Relaxed structures: R-3m PdCoO2(01-15) on P63/mmc Re(0001)

1 cell of PdCoO2(01-15) on 3 of Re(0001), with [2-1-10] along [11-20]; the film is strained by −0.4% and −2.3% in the plane and +1.0% along its normal. The learned potential PET-MAD placed the film on the substrate, for up to three pairs of terminations. DFT then relaxed up to 6 Å on each side of the interface, with the rest of the substrate held and the rest of the film rigid, and the same atoms of each slab alone.

The interface (6 Co, 12 O, 6 Pd and 18 Re atoms), relaxed in r2SCAN+rVV10:
42
Lattice="2.751 0 0 -1.3755 7.1473 0 0 0 38.4" pbc="T T F"
Re 0 1.589 7.184
Re 1.375 3.972 7.184
Re 0 6.354 7.184
Re 1.375 0.795 9.302
Re 0 3.177 9.302
Re 1.375 5.56 9.302
Re 0 1.588 11.563
Re 1.375 3.971 11.563
Re 0 6.353 11.563
Re 0.004 3.19 13.74
Re 1.383 5.59 13.728
Re 1.382 0.804 13.757
Re -0.012 1.588 16.017
Re 1.365 4.002 15.979
Re -0.01 6.32 16.073
Re -0.003 3.283 18.006
Re 1.365 0.67 18.157
Re 1.367 5.529 18.547
Pd -0.009 2.005 20.049
O 1.36 4.928 20.492
Co -0.015 6.175 20.762
O -0.016 0.218 21.136
Pd 1.362 3.332 21.914
O -0.014 6.217 22.804
Co -0.014 0.335 22.964
O 1.362 1.644 23.086
Pd -0.014 4.638 23.98
O -0.013 0.491 24.857
Co 1.362 1.756 24.984
O -0.013 3.019 25.131
Pd 1.364 6.016 26.007
O 1.363 1.881 26.874
Co -0.014 3.146 27.029
O 1.362 4.401 27.163
Pd 1.363 0.263 28.02
O -0.014 3.265 28.926
Co 1.36 4.529 29.074
O -0.014 5.786 29.168
Pd -0.015 1.588 30.03
O 1.359 4.74 30.937
Co -0.018 5.997 30.984
O 2.735 0.035 31.219

The slab of P63/mmc Re(0001) alone (18 Re atoms), relaxed in r2SCAN+rVV10:
18
Lattice="2.751 0 0 -1.3755 7.1473 0 0 0 24" pbc="T T F"
Re 0 1.589 6.515
Re 1.375 3.972 6.515
Re 0 6.354 6.515
Re 1.375 0.795 8.633
Re 0 3.177 8.633
Re 1.375 5.56 8.633
Re 0 1.588 10.895
Re 1.375 3.971 10.895
Re 0 6.353 10.895
Re 1.384 0.814 13.054
Re 0.009 3.196 13.054
Re 1.384 5.579 13.054
Re -0.024 1.584 15.372
Re 1.351 3.967 15.372
Re -0.024 6.349 15.372
Re 1.358 0.807 17.466
Re -0.018 3.19 17.466
Re 1.358 5.572 17.466

The strained slab of R-3m PdCoO2(01-15) alone (6 Co, 12 O and 6 Pd atoms), relaxed in r2SCAN+rVV10:
24
Lattice="2.751 0 0 -1.3755 7.1473 0 0 0 25.6" pbc="T T F"
Pd -0.003 2.025 7.205
O 1.367 4.906 7.91
Co -0.008 6.09 8.126
O -0.008 0.238 8.194
Pd 1.369 3.354 9.12
O -0.007 6.303 9.969
Co -0.007 0.419 10.097
O 1.369 1.689 10.246
Pd -0.007 4.688 11.127
O -0.006 0.543 11.993
Co 1.369 1.808 12.136
O -0.007 3.074 12.28
Pd 1.37 6.071 13.158
O 1.37 1.936 14.026
Co -0.008 3.201 14.18
O 1.369 4.456 14.315
Pd 1.369 0.318 15.171
O -0.007 3.319 16.077
Co 1.366 4.584 16.225
O -0.008 5.84 16.319
Pd -0.009 1.642 17.182
O 1.366 4.795 18.089
Co -0.011 6.051 18.135
O -0.01 0.09 18.37

The interface (6 Co, 12 O, 6 Pd and 18 Re atoms), relaxed in r2SCAN+rVV10:
42
Lattice="2.751 0 0 -1.3755 7.1473 0 0 0 38.4" pbc="T T F"
Re 0 1.589 7.209
Re 1.375 3.972 7.209
Re 0 6.354 7.209
Re 1.375 0.795 9.327
Re 0 3.177 9.327
Re 1.375 5.56 9.327
Re 0 1.588 11.589
Re 1.375 3.971 11.589
Re 0 6.353 11.589
Re 1.385 0.806 13.758
Re 0.005 3.185 13.753
Re 1.382 5.578 13.77
Re -0.003 1.576 16.042
Re 1.37 3.96 16.059
Re -0.002 6.334 16.108
Re -0.006 3.141 18.139
Re 1.377 0.806 18.21
Re 1.385 5.458 18.221
O 0.016 0.716 20.01
Co 0.014 6.539 20.236
O 1.392 5.303 20.322
Pd 0.014 2.36 21.152
O 0.016 6.468 22.153
Co 1.391 5.202 22.268
O 0.015 3.941 22.376
Pd 1.391 0.947 23.282
O 1.39 5.09 24.138
Co 0.015 3.823 24.281
O 1.39 2.567 24.428
Pd 1.39 6.718 25.297
O 0.014 3.708 26.172
Co 1.387 2.443 26.316
O 0.013 1.179 26.468
Pd 0.014 5.328 27.319
O 1.388 2.323 28.204
Co 0.011 1.057 28.361
O 0.012 6.937 28.497
Pd 1.386 3.997 29.317
O 0.01 0.876 30.264
Co 0.009 6.724 30.343
O 1.385 5.536 30.565
Pd 0.014 2.66 31.224

The strained slab of R-3m PdCoO2(01-15) alone (6 Co, 12 O and 6 Pd atoms), relaxed in r2SCAN+rVV10:
24
Lattice="2.751 0 0 -1.3755 7.1473 0 0 0 25.6" pbc="T T F"
O 0.004 0.707 7.241
O 1.38 5.396 7.515
Co 0.005 6.664 7.455
Pd 0.005 2.274 8.406
O 0.005 6.481 9.279
Co 1.38 5.218 9.379
O 0.005 3.948 9.529
Pd 1.381 0.949 10.418
O 1.381 5.09 11.29
Co 0.006 3.832 11.417
O 1.381 2.562 11.569
Pd 1.383 6.707 12.442
O 0.006 3.697 13.316
Co 1.379 2.432 13.46
O 0.005 1.168 13.612
Pd 0.006 5.317 14.463
O 1.38 2.312 15.348
Co 0.003 1.046 15.506
O 0.004 6.926 15.641
Pd 1.378 3.986 16.462
O 0.002 0.865 17.408
Co 0.001 6.713 17.488
O 1.377 5.525 17.709
Pd 0.006 2.649 18.369
